Relaxed structures from a DFT study of these cases:
- a Ga dangling bond (backed by two As and one O) with added H near the interface of Al2O3 on cation-terminated In0.5Ga0.5As(001)
- a Ga dangling bond (backed by two As and one O) near the interface of Al2O3 on cation-terminated In0.5Ga0.5As(001)

They can include metastable forms and reference structures, such as a clean host or a free molecule. Learned potentials proposed many of the starting structures, and made any amorphous part.

A periodic cell (Al58As48Ga28H3In28O98, net moment 1 μB), relaxed in r2SCAN:
263
Lattice="11.849 0 0 0 11.7451 0 0.4268 0.5867 31.418" pbc="T T T"
In 6.539 5.637 0.019
In 0.472 0.118 0.06
Ga 9.106 3.14 0.099
O 7.89 10.603 0.13
Ga 2.671 3.314 0.243
In 11.442 6.615 0.273
In 6.147 0.073 0.454
Ga 2.924 9.179 0.86
Ga 8.987 9.285 0.852
As 4.398 4.748 1.512
As 7.664 1.82 1.66
As 10.269 4.721 1.659
As 7.547 7.479 1.749
As 1.69 1.675 1.83
As 1.562 7.477 1.83
As 10.562 10.789 1.888
As 4.439 10.642 2.005
In 0.058 3.229 3.122
In 5.941 3.281 3.078
Ga 9.038 0.378 3.229
Ga 3.126 6.093 3.184
Ga 8.901 6.087 3.244
In 6.019 8.983 3.288
In 0.1 9.127 3.319
Ga 3.023 0.358 3.395
As 1.708 4.646 4.623
As 7.652 10.562 4.634
As 4.482 1.808 4.715
As 10.321 1.852 4.723
As 7.543 4.639 4.693
As 4.354 7.605 4.728
As 10.314 7.585 4.676
As 1.704 10.56 4.795
In 6.061 0.276 6.15
Ga 3.053 3.225 6.144
In 0.125 6.143 6.108
Ga 8.979 9.093 6.131
In 11.908 0.325 6.166
Ga 8.933 3.238 6.197
In 6.001 6.151 6.163
Ga 3.047 9.091 6.227
As 1.694 1.766 7.628
As 4.389 4.692 7.614
As 10.363 4.694 7.607
As 1.667 7.616 7.644
As 7.605 7.646 7.615
As 4.443 10.566 7.633
As 10.318 10.568 7.616
As 7.588 1.771 7.68
Ga 9.033 6.203 9.039
Ga 3.052 0.277 9.08
Ga 8.972 0.283 9.104
In 11.942 3.224 9.112
Ga 3.052 6.153 9.09
In 6.016 9.099 9.121
In 11.911 9.1 9.09
In 5.966 3.273 9.164
As 7.742 4.712 10.549
As 1.665 10.566 10.546
As 4.399 1.718 10.578
As 10.369 1.719 10.579
As 1.686 4.714 10.568
H 5.223 4.676 10.557
As 4.413 7.606 10.564
As 10.358 7.607 10.586
As 7.629 10.549 10.581
In 6.059 0.305 12.038
Ga 3.044 3.232 12.003
Ga 9.045 3.218 12.038
In 6.015 6.1 12.023
Ga 8.957 9.041 12.038
Ga 3.008 9.063 11.97
In 11.944 0.253 12.085
In 11.957 6.151 12.09
As 4.399 10.514 13.366
As 1.657 1.829 13.491
As 7.638 1.827 13.496
As 4.407 4.657 13.516
As 10.312 10.487 13.502
As 10.382 4.656 13.566
As 7.632 7.568 13.552
As 1.676 7.663 13.555
Ga 3.077 0.284 14.75
Ga 8.994 0.299 14.892
Ga 3.055 6.138 14.946
In 5.993 9.133 14.889
In 5.978 3.205 15.025
In 11.943 3.222 15.125
Ga 9.014 6.082 15.06
In 11.81 9.003 15.073
As 1.614 10.714 16.209
As 4.503 1.477 16.336
As 7.46 10.77 16.299
As 4.504 7.574 16.389
As 10.373 1.584 16.502
As 7.657 4.554 16.534
As 1.775 4.726 16.5
As 10.379 7.448 16.682
Ga 2.906 9.068 17.41
Ga 8.764 9.129 17.496
Ga 3.08 2.923 17.628
In 6.427 6.456 17.797
In 0.436 0.492 18.024
Ga 8.888 2.828 18.006
O 1.532 8.018 18.151
In 6.093 0.403 18.281
In 0.495 6.204 18.311
O 7.388 8.177 18.391
O 1.63 2.136 18.582
O 7.861 1.505 18.925
O 4.351 3.344 18.94
H 9.657 3.713 19.022
O 2.826 10.038 19.089
O 8.762 10.183 19.119
O 3.387 6.035 19.508
O 4.347 0.714 19.599
Al 1.369 9.002 19.588
O 5.743 10.264 19.672
O 0.748 4.637 19.766
Al 4.597 4.852 19.783
O 6.088 5.843 19.791
Al 7.238 9.313 19.759
O 11.517 9.349 19.832
O 11.683 11.775 19.957
Al 1.173 2.968 20.069
Al 10.211 10.657 20.125
Al 4.058 10.801 20.144
O 11.811 6.971 20.47
Al 4.398 2.259 20.573
Al 8.038 1.486 20.746
O 11.489 2.514 20.817
O 6.299 2.216 20.897
O 2.287 8.332 20.946
Al 3.124 6.826 20.994
O 9.601 0.504 21.113
O 2.624 2.941 21.085
O 7.221 8.225 21.195
Al 0.487 5.526 21.25
Al 11.03 8.354 21.335
O 4.779 4.037 21.371
Al 6.226 6.727 21.359
O 9.615 9.557 21.411
O 8.593 3.109 21.499
Al 11.452 0.858 21.633
O 3.221 10.628 21.799
Al 10.322 3.297 21.941
Al 6.736 3.702 21.907
O 7.371 11.935 21.916
O 2.153 5.673 21.993
O 4.578 6.941 21.984
O 4.331 1.211 22.17
O 10.987 4.92 22.233
O 1.278 0.932 22.385
Al 3.098 4.088 22.433
O 6.955 5.451 22.358
O 9.922 7.403 22.469
Al 8.521 8.566 22.494
O 0.364 9.062 22.521
Al 2.183 9.258 22.468
Al 6.012 1.099 22.606
Al 9.006 11.501 22.804
Al 2.902 12.115 22.817
O 10.889 11.451 23.03
O 11.039 2.325 23.246
O 6.546 2.707 23.358
Al 10.306 6.04 23.488
O 1.633 3.754 23.605
O 2.908 8.107 23.633
O 4.187 4.756 23.695
O 8.576 9.974 23.67
Al 1.071 2.066 23.791
Al 3.834 6.566 23.801
O 7.631 7.696 23.83
Al 11.832 10.232 23.817
O 8.86 1.177 23.947
Al 7.296 5.997 24.045
O 1.817 10.339 24.068
O 8.976 5.184 24.238
O 6.193 0.467 24.373
O 2.825 1.293 24.357
O 11.781 6.367 24.438
Al 7.354 1.785 24.602
Al 1.211 5.112 24.727
O 5.31 6.814 24.73
Al 10.339 1.68 24.895
Al 8.198 8.945 25.095
Al 2.426 8.986 25.097
O 12.118 1.452 25.232
Al 5.065 4.651 25.24
O 6.825 4.789 25.249
O 11.044 9.558 25.235
O 2.658 5.946 25.251
O 6.376 9.547 25.389
O 9.496 7.567 25.553
Al 8.561 4.144 25.708
Al 11.427 7.772 25.704
O 10.261 3.359 25.779
Al 6.099 11.228 25.848
Al 3.718 1.463 25.882
Al 5.419 8.162 25.892
O 4.654 3.026 25.964
O 7.852 2.524 26.071
O 1.269 8.317 26.213
O 3.752 8.758 26.217
O 9.771 0.498 26.268
O 1.06 4.305 26.308
O 4.593 11.802 26.538
O 8.611 9.702 26.694
Al 10.306 10.507 26.698
Al 0.763 1.048 26.841
O 4.558 5.359 26.904
Al 2.645 5.107 27.02
O 2.418 1.491 27.123
Al 11.442 3.666 27.088
O 11.163 6.566 27.051
Al 9.398 6.651 27.055
O 6.592 7.473 27.081
O 12.118 11.174 27.063
O 6.968 12.051 27.202
O 8.748 5.039 27.255
Al 8.481 1.273 27.364
Al 2.621 8.096 27.598
Al 4.883 3.661 27.735
O 11.571 2.069 27.868
O 1.94 6.452 27.983
Al 7.646 8.837 28.033
Al 5.621 6.331 28.127
O 3.129 3.81 28.209
O 10.837 9.451 28.211
Al 12.129 6.206 28.45
O 4.185 7.559 28.409
O 6.069 9.712 28.439
Al 5.435 12.1 28.352
O 4.937 2.089 28.467
O 8.83 2.66 28.54
O 6.293 4.611 28.475
O 8.88 7.463 28.466
Al 12.226 10.416 28.622
Al 8.038 4.215 28.721
O 11.768 4.495 28.686
O 1.974 9.524 28.69
Al 3.103 1.954 28.757
O 9.252 12.043 28.814
O 3.73 11.9 29.145
Al 10.567 1.417 29.224
Al 5.208 8.566 29.432
Al 10.005 8.475 29.461
O 8.447 9.499 29.522
O 6.203 7.115 29.745
O 11.449 7.185 29.68
O 11.76 11.775 29.72
Al 3.037 10.474 29.763
Al 8.09 11.158 29.788
O 6.535 12.027 29.83
O 1.738 2.132 29.916
Al 0.653 3.537 30.02
O 8.342 4.75 30.434
O 10.905 2.679 30.57
O 4.192 9.381 30.587
H 4.14 3.252 30.694
O 1.501 4.654 31.066
O 10.469 8.817 31.181
O 2.147 10.782 31.248

A periodic cell (Al58As48Ga28H3In28O98, charge +1), relaxed in r2SCAN:
263
Lattice="11.849 0 0 0 11.7451 0 0.4268 0.5867 31.418" pbc="T T T"
In 0.476 0.122 0.039
In 6.556 5.632 0.002
Ga 9.119 3.139 0.092
O 7.897 10.604 0.119
Ga 2.67 3.324 0.213
In 11.465 6.607 0.256
In 6.159 0.077 0.438
Ga 9.002 9.288 0.828
Ga 2.935 9.188 0.853
As 4.407 4.754 1.498
As 10.285 4.723 1.649
As 7.674 1.819 1.654
As 7.565 7.478 1.73
As 1.704 1.682 1.805
As 1.576 7.481 1.82
As 10.57 10.793 1.874
As 4.454 10.651 1.996
In 0.071 3.225 3.096
In 5.947 3.284 3.052
Ga 9.047 0.378 3.214
Ga 3.147 6.106 3.162
Ga 8.921 6.091 3.22
In 6.04 8.984 3.256
In 0.108 9.127 3.293
Ga 3.041 0.382 3.365
As 1.721 4.653 4.599
As 7.668 10.555 4.619
As 4.495 1.821 4.709
As 10.338 1.853 4.707
As 7.564 4.635 4.665
As 4.375 7.617 4.714
As 10.327 7.59 4.666
As 1.711 10.585 4.753
In 6.073 0.268 6.117
In 11.917 0.323 6.146
Ga 3.047 3.238 6.115
In 0.127 6.122 6.075
In 6.047 6.166 6.118
Ga 8.994 9.093 6.12
Ga 8.948 3.239 6.169
Ga 3.077 9.15 6.164
As 7.619 1.745 7.644
As 1.711 1.769 7.612
As 4.456 4.669 7.596
As 10.349 4.711 7.6
As 7.622 7.646 7.611
As 1.656 7.683 7.567
As 4.455 10.585 7.628
As 10.337 10.562 7.61
Ga 3.349 6.461 8.78
In 11.853 3.136 9.038
Ga 3.068 0.297 9.081
Ga 8.974 0.26 9.097
In 6.039 3.221 9.129
Ga 8.997 6.178 9.067
In 6.05 9.126 9.1
In 11.917 9.115 9.111
H 2.311 5.373 9.97
As 1.673 10.59 10.541
As 10.327 1.7 10.596
As 4.422 1.752 10.572
As 7.652 4.715 10.551
As 4.464 7.625 10.591
As 10.349 7.607 10.575
As 7.631 10.556 10.592
As 1.422 4.451 10.828
In 6.055 0.313 12.047
Ga 8.988 3.234 12.026
Ga 8.965 9.049 12.043
Ga 2.99 9.08 11.971
In 11.935 0.252 12.096
Ga 3.075 3.141 12.108
In 6.072 6.129 12.085
In 11.854 6.204 12.2
As 4.401 10.509 13.365
As 1.645 1.784 13.548
As 7.63 1.825 13.506
As 4.42 4.667 13.502
As 10.314 10.486 13.513
As 10.324 4.63 13.603
As 7.654 7.594 13.585
As 1.68 7.671 13.562
Ga 3.08 11.994 14.788
Ga 8.992 0.301 14.904
In 5.994 9.148 14.91
In 5.973 3.203 15.037
Ga 3.055 6.132 14.952
Ga 8.994 6.071 15.107
In 11.806 9.004 15.097
In 11.93 3.224 15.155
As 1.61 10.7 16.235
As 4.504 1.471 16.344
As 7.461 10.78 16.314
As 4.504 7.572 16.386
As 10.369 1.577 16.516
As 1.775 4.727 16.504
As 7.633 4.551 16.56
As 10.377 7.442 16.698
Ga 2.909 9.056 17.425
Ga 8.763 9.131 17.507
Ga 3.079 2.917 17.636
In 6.415 6.461 17.816
In 0.435 0.487 18.044
Ga 8.885 2.825 18.023
O 1.528 8.014 18.156
In 6.092 0.405 18.306
In 0.502 6.202 18.333
O 7.38 8.184 18.393
O 1.624 2.137 18.58
O 7.864 1.5 18.931
O 4.352 3.342 18.938
H 9.659 3.722 19.022
O 2.83 10.03 19.093
O 8.762 10.185 19.122
O 3.385 6.033 19.507
O 4.337 0.714 19.596
Al 1.366 8.999 19.595
O 5.746 10.274 19.672
O 0.749 4.633 19.77
Al 4.593 4.847 19.789
O 6.084 5.842 19.798
Al 7.239 9.316 19.77
O 11.513 9.345 19.83
O 11.685 11.771 19.969
Al 1.171 2.963 20.075
Al 10.21 10.656 20.135
Al 4.056 10.8 20.152
O 11.811 6.966 20.469
Al 4.396 2.254 20.581
Al 8.037 1.481 20.756
O 11.483 2.512 20.812
O 6.297 2.209 20.896
O 2.285 8.326 20.948
Al 3.123 6.822 20.997
O 9.6 0.5 21.118
O 2.624 2.937 21.085
O 7.218 8.223 21.197
Al 0.487 5.521 21.258
Al 11.027 8.35 21.337
O 4.777 4.03 21.373
Al 6.225 6.725 21.368
O 9.611 9.55 21.411
O 8.59 3.106 21.498
Al 11.447 0.863 21.649
O 3.22 10.62 21.8
Al 10.319 3.295 21.941
Al 6.734 3.696 21.91
O 7.367 11.927 21.918
O 2.153 5.668 21.993
O 4.576 6.937 21.986
O 4.329 1.199 22.169
O 10.986 4.915 22.236
O 1.279 0.928 22.386
Al 3.097 4.083 22.437
O 6.954 5.445 22.359
O 9.922 7.398 22.468
Al 8.52 8.56 22.498
O 0.363 9.059 22.518
Al 2.182 9.251 22.471
Al 6.009 1.09 22.612
Al 9.002 11.496 22.811
Al 2.9 12.104 22.822
O 10.885 11.447 23.037
O 11.039 2.311 23.236
O 6.542 2.7 23.358
Al 10.305 6.038 23.492
O 1.632 3.75 23.603
O 2.907 8.101 23.635
O 4.188 4.751 23.696
O 8.575 9.968 23.672
Al 1.078 2.061 23.793
Al 3.834 6.56 23.805
O 7.63 7.69 23.83
Al 11.832 10.228 23.818
O 8.854 1.176 23.948
Al 7.297 5.991 24.047
O 1.819 10.337 24.066
O 8.977 5.178 24.237
O 6.191 0.462 24.376
O 2.827 1.29 24.357
O 11.785 6.365 24.435
Al 7.349 1.783 24.608
Al 1.213 5.11 24.727
O 5.313 6.805 24.731
Al 10.34 1.67 24.889
Al 8.199 8.938 25.097
Al 2.43 8.984 25.098
O 12.119 1.45 25.23
Al 5.068 4.645 25.24
O 6.828 4.781 25.249
O 11.046 9.551 25.235
O 2.662 5.941 25.253
O 6.378 9.54 25.39
O 9.497 7.559 25.549
Al 8.564 4.136 25.704
Al 11.431 7.769 25.701
O 10.263 3.35 25.77
Al 6.098 11.22 25.848
Al 3.72 1.458 25.881
Al 5.422 8.154 25.891
O 4.657 3.02 25.965
O 7.852 2.518 26.078
O 1.272 8.313 26.214
O 3.756 8.754 26.218
O 9.774 0.49 26.262
O 1.063 4.301 26.306
O 4.594 11.797 26.541
O 8.615 9.693 26.698
Al 10.309 10.5 26.696
Al 0.764 1.045 26.838
O 4.564 5.354 26.906
Al 2.649 5.102 27.017
O 11.166 6.562 27.045
O 2.419 1.487 27.121
Al 11.442 3.661 27.078
Al 9.402 6.642 27.051
O 6.596 7.467 27.081
O 12.12 11.171 27.059
O 6.968 12.043 27.199
O 8.758 5.027 27.254
Al 8.484 1.26 27.356
Al 2.623 8.092 27.597
Al 4.889 3.657 27.734
O 11.575 2.068 27.867
O 1.946 6.447 27.983
Al 7.652 8.825 28.034
Al 5.626 6.325 28.125
O 3.133 3.806 28.208
O 10.841 9.446 28.209
Al 5.435 12.098 28.347
Al 12.134 6.2 28.439
O 4.189 7.556 28.41
O 6.082 9.708 28.445
O 4.941 2.086 28.47
O 8.855 2.646 28.546
O 6.303 4.603 28.475
O 8.886 7.451 28.465
Al 12.226 10.416 28.619
Al 8.049 4.203 28.715
O 11.764 4.492 28.678
O 1.974 9.521 28.692
Al 3.107 1.951 28.751
O 9.251 12.027 28.802
O 3.731 11.899 29.145
Al 10.548 1.427 29.211
Al 5.213 8.563 29.429
Al 10.013 8.465 29.456
O 8.454 9.483 29.53
O 6.207 7.111 29.743
O 11.453 7.175 29.673
O 11.755 11.779 29.713
Al 3.039 10.471 29.758
Al 8.088 11.144 29.775
O 6.538 12.024 29.824
O 1.749 2.139 29.92
Al 0.653 3.537 30.006
O 8.35 4.742 30.431
O 10.911 2.678 30.57
O 4.197 9.382 30.585
H 4.159 3.279 30.679
O 1.496 4.663 31.054
O 10.49 8.813 31.176
O 2.153 10.785 31.247

A periodic cell (Al58As48Ga28H3In28O98, charge +1), relaxed in r2SCAN:
263
Lattice="11.849 0 0 0 11.7451 0 0.4268 0.5867 31.418" pbc="T T T"
In 0.471 0.117 0.038
In 6.548 5.625 0.004
Ga 9.11 3.131 0.094
O 7.886 10.594 0.121
Ga 2.664 3.313 0.221
In 11.454 6.596 0.258
In 6.145 0.064 0.44
Ga 8.989 9.277 0.83
Ga 2.926 9.178 0.852
As 4.392 4.75 1.496
As 7.659 1.81 1.653
As 10.272 4.714 1.654
As 7.552 7.469 1.736
As 1.694 1.668 1.814
As 1.566 7.47 1.818
As 10.559 10.784 1.872
As 4.442 10.639 2.003
In 5.92 3.268 3.046
In 0.062 3.218 3.097
Ga 9.031 0.364 3.209
Ga 3.134 6.097 3.168
Ga 8.904 6.079 3.228
In 6.021 8.968 3.266
In 0.092 9.112 3.289
Ga 3.024 0.36 3.38
As 1.709 4.644 4.605
As 7.653 10.543 4.621
As 4.473 1.809 4.717
As 10.323 1.843 4.7
As 7.515 4.636 4.657
As 4.356 7.605 4.725
As 10.316 7.577 4.671
As 1.709 10.538 4.766
In 6.052 0.251 6.118
In 11.902 0.283 6.115
Ga 8.894 3.228 6.128
Ga 3.054 3.254 6.131
In 0.148 6.146 6.084
Ga 8.979 9.08 6.121
In 5.999 6.148 6.151
Ga 3.053 9.095 6.216
As 10.281 4.745 7.541
As 1.704 1.739 7.597
As 7.608 1.73 7.638
As 4.415 4.679 7.635
As 1.679 7.615 7.642
As 7.599 7.639 7.61
As 4.433 10.579 7.637
As 10.324 10.551 7.61
In 11.568 2.904 8.79
Ga 8.942 0.229 9.098
Ga 3.05 0.276 9.112
In 6.015 3.21 9.102
Ga 3.142 6.224 9.057
Ga 8.955 6.178 9.085
In 6.019 9.106 9.102
In 11.913 9.088 9.089
H 1.182 3.908 9.814
As 1.666 10.554 10.548
As 4.421 1.749 10.573
As 10.286 1.667 10.639
As 7.615 4.709 10.552
As 4.462 7.618 10.591
As 10.336 7.603 10.567
As 7.611 10.535 10.593
As 1.89 4.892 10.744
In 6.056 0.313 12.049
Ga 8.963 3.263 12.032
Ga 3.015 9.061 11.984
Ga 8.975 9.055 12.045
In 11.975 0.251 12.099
Ga 3.139 3.217 12.093
In 6.072 6.168 12.097
In 11.88 6.19 12.142
As 4.402 10.519 13.371
As 1.67 1.844 13.501
As 7.636 1.825 13.508
As 4.473 4.683 13.547
As 10.332 10.498 13.508
As 10.354 4.636 13.574
As 7.672 7.611 13.595
As 1.678 7.662 13.56
Ga 3.087 0.288 14.763
Ga 9.008 0.307 14.901
In 6 9.161 14.915
Ga 3.065 6.143 14.959
In 6.008 3.204 15.069
In 11.946 3.231 15.143
Ga 9.03 6.09 15.092
In 11.821 9.012 15.095
As 1.625 10.723 16.217
As 4.51 1.478 16.346
As 7.474 10.792 16.312
As 4.512 7.583 16.392
As 10.385 1.585 16.508
As 1.783 4.733 16.504
As 7.678 4.566 16.561
As 10.395 7.455 16.7
Ga 2.918 9.077 17.42
Ga 8.772 9.139 17.504
Ga 3.085 2.924 17.636
In 6.432 6.466 17.81
In 0.446 0.492 18.04
Ga 8.909 2.829 18.027
O 1.536 8.031 18.149
In 6.101 0.411 18.306
In 0.522 6.21 18.336
O 7.39 8.191 18.389
O 1.632 2.143 18.58
O 7.875 1.509 18.93
O 4.359 3.351 18.937
H 9.689 3.715 19.03
O 2.832 10.047 19.091
O 8.768 10.192 19.121
O 3.383 6.038 19.507
O 4.347 0.722 19.595
Al 1.373 9.01 19.593
O 5.752 10.279 19.67
O 0.754 4.638 19.77
Al 4.596 4.856 19.787
O 6.087 5.851 19.792
Al 7.245 9.322 19.767
O 11.519 9.351 19.829
O 11.69 11.777 19.964
Al 1.177 2.968 20.074
Al 10.216 10.662 20.133
Al 4.062 10.809 20.151
O 11.821 6.971 20.468
Al 4.403 2.263 20.579
Al 8.045 1.487 20.755
O 11.49 2.516 20.813
O 6.304 2.215 20.893
O 2.293 8.335 20.945
Al 3.126 6.828 20.997
O 9.607 0.504 21.118
O 2.63 2.942 21.084
O 7.224 8.228 21.194
Al 0.491 5.526 21.258
Al 11.034 8.354 21.335
O 4.783 4.037 21.37
Al 6.23 6.73 21.365
O 9.617 9.556 21.41
O 8.596 3.111 21.498
Al 11.453 0.866 21.648
O 3.226 10.627 21.8
Al 10.325 3.299 21.941
Al 6.74 3.7 21.908
O 7.373 11.931 21.915
O 2.157 5.674 21.994
O 4.581 6.94 21.984
O 4.335 1.207 22.168
O 10.99 4.92 22.235
O 1.284 0.932 22.385
Al 3.101 4.088 22.436
O 6.958 5.449 22.356
O 9.927 7.402 22.465
Al 8.525 8.564 22.495
O 0.368 9.063 22.517
Al 2.188 9.258 22.471
Al 6.015 1.094 22.609
Al 9.008 11.499 22.809
Al 2.906 12.113 22.819
O 10.891 11.45 23.036
O 11.043 2.314 23.237
O 6.548 2.703 23.357
Al 10.307 6.042 23.491
O 1.635 3.753 23.602
O 2.912 8.104 23.633
O 4.192 4.753 23.695
O 8.579 9.972 23.671
Al 1.08 2.064 23.793
Al 3.837 6.563 23.803
O 7.633 7.693 23.827
Al 11.836 10.23 23.818
O 8.858 1.178 23.947
Al 7.298 5.995 24.045
O 1.822 10.338 24.067
O 8.979 5.18 24.236
O 6.194 0.464 24.373
O 2.83 1.293 24.356
O 11.787 6.367 24.434
Al 7.353 1.784 24.606
Al 1.215 5.112 24.726
O 5.316 6.808 24.729
Al 10.343 1.672 24.889
Al 8.202 8.94 25.095
Al 2.432 8.985 25.097
O 12.121 1.451 25.23
Al 5.071 4.646 25.239
O 6.83 4.782 25.247
O 11.048 9.553 25.234
O 2.664 5.943 25.251
O 6.38 9.542 25.389
O 9.499 7.561 25.548
Al 8.566 4.138 25.702
Al 11.433 7.77 25.701
O 10.264 3.351 25.77
Al 6.099 11.222 25.846
Al 3.721 1.46 25.882
Al 5.424 8.156 25.891
O 4.659 3.021 25.964
O 7.853 2.519 26.077
O 1.274 8.314 26.213
O 3.758 8.755 26.217
O 9.775 0.491 26.263
O 1.064 4.302 26.305
O 4.595 11.797 26.539
O 8.616 9.693 26.696
Al 10.31 10.501 26.695
Al 0.765 1.045 26.839
O 4.564 5.354 26.904
Al 2.65 5.103 27.017
Al 9.403 6.643 27.049
O 11.167 6.562 27.044
O 2.42 1.488 27.121
Al 11.444 3.662 27.078
O 6.597 7.467 27.081
O 12.12 11.171 27.059
O 6.968 12.044 27.199
O 8.759 5.027 27.253
Al 8.484 1.26 27.355
Al 2.625 8.092 27.596
Al 4.889 3.657 27.734
O 11.575 2.068 27.867
O 1.946 6.447 27.982
Al 7.653 8.825 28.032
Al 5.626 6.325 28.124
O 3.134 3.807 28.209
O 10.842 9.444 28.209
Al 5.434 12.098 28.345
Al 12.135 6.2 28.439
O 4.189 7.555 28.409
O 6.082 9.706 28.446
O 4.94 2.086 28.469
O 8.855 2.646 28.544
O 6.303 4.603 28.473
O 8.886 7.45 28.463
Al 12.226 10.415 28.618
Al 8.049 4.202 28.713
O 11.765 4.491 28.679
O 1.975 9.52 28.69
Al 3.106 1.952 28.752
O 9.248 12.027 28.804
O 3.73 11.899 29.145
Al 10.546 1.426 29.21
Al 5.212 8.561 29.43
Al 10.012 8.463 29.455
O 8.455 9.483 29.527
O 6.206 7.108 29.744
O 11.454 7.174 29.673
O 11.752 11.777 29.713
Al 3.039 10.47 29.758
Al 8.085 11.142 29.775
O 6.534 12.022 29.824
O 1.745 2.136 29.919
Al 0.649 3.533 30.008
O 8.346 4.737 30.432
O 10.906 2.675 30.571
O 4.196 9.379 30.586
H 4.149 3.261 30.687
O 1.49 4.654 31.063
O 10.478 8.801 31.18
O 2.149 10.78 31.245
